BeCu2GeTeSe3 (P1)

BeCu2GeTeSe3 was derived from BeCu2GeTe4 (I-4; itself a constructed crystal) by replacing 75% of the Te by Se in an ordered pattern.

Our DFT code relaxed the cell in r2SCAN, with our DFT code's soft PAW datasets, plane waves to 500 eV, Gaussian smearing of 0.02 eV. That geometry also served for G0W0@r2SCAN (VASP). A copy was also relaxed with PBEsol (our DFT code).

Computing times, on virtual CPUs of a shared AMD EPYC server
Method | k-points | One run
r2SCAN (our DFT code) | 6×6×6 | 3.7 min on 1 CPU
PBEsol (our DFT code) | 6×6×6 | 2.3 min on 1 CPU
r2SCAN+D3(BJ) (our DFT code) | 6×6×6 | 1.8 min on 1 CPU
HSE06 (VASP) | 3×3×3 | not given
G0W0@r2SCAN (VASP) | 4×4×4 | not given
One run is the wall time to compute the 8-atom cell from scratch, at fixed geometry with those k-points, plus any analysis of its bands, orbitals and charges, which differs between methods. Semilocal runs correct the energies, forces and stresses of HSE06 (VASP) for a coarse k-mesh, and a single run's time leaves them out.

The G0W0@r2SCAN gap is rough, as its basis and k-mesh aren't fully converged. Spin-orbit coupling is left out of the properties listed below, though the crystal holds Te.

data_BeCu2GeTeSe3
_symmetry_space_group_name_H-M 'P1'
_symmetry_Int_Tables_number 1
_cell_length_a 5.595
_cell_length_b 5.632
_cell_length_c 6.73
_cell_angle_alpha 65.87
_cell_angle_beta 65.44
_cell_angle_gamma 89.9
loop_
_atom_site_label
_atom_site_fract_x
_atom_site_fract_y
_atom_site_fract_z
Be1 0.4908 0.5195 0.9893
Cu1 0.0194 0.9928 0.9887
Cu2 0.7548 0.2522 0.5148
Ge1 0.2378 0.7369 0.5054
Se1 0.3776 0.3814 0.7639
Se2 0.1359 0.616 0.2393
Se3 0.8553 0.8549 0.7645
Te1 0.6284 0.1463 0.234

At 0 K, r2SCAN finds no imaginary vibration at the zone centre. Its r2SCAN energy of mixing from BeCu2GeTe4 and BeCu2GeSe4 in the I-4 structure is +15 meV/atom.

Property | Method and value
Band gap (eV) | r2SCAN gives 0.38, G0W0@r2SCAN gives 0.84, PBEsol gives 0.09
Formation energy (eV/atom) | r2SCAN gives −0.379, PBEsol gives −0.295
Volume per atom (Å³) | r2SCAN gives 21.55, PBEsol gives 21.09
Bulk modulus (GPa) | PBEsol gives 69

In r2SCAN the gap is indirect; the valence edge is mainly Se p and Cu d. The hybrid HSE06 in the program VASP disagrees on the band gap, giving 1.23 eV.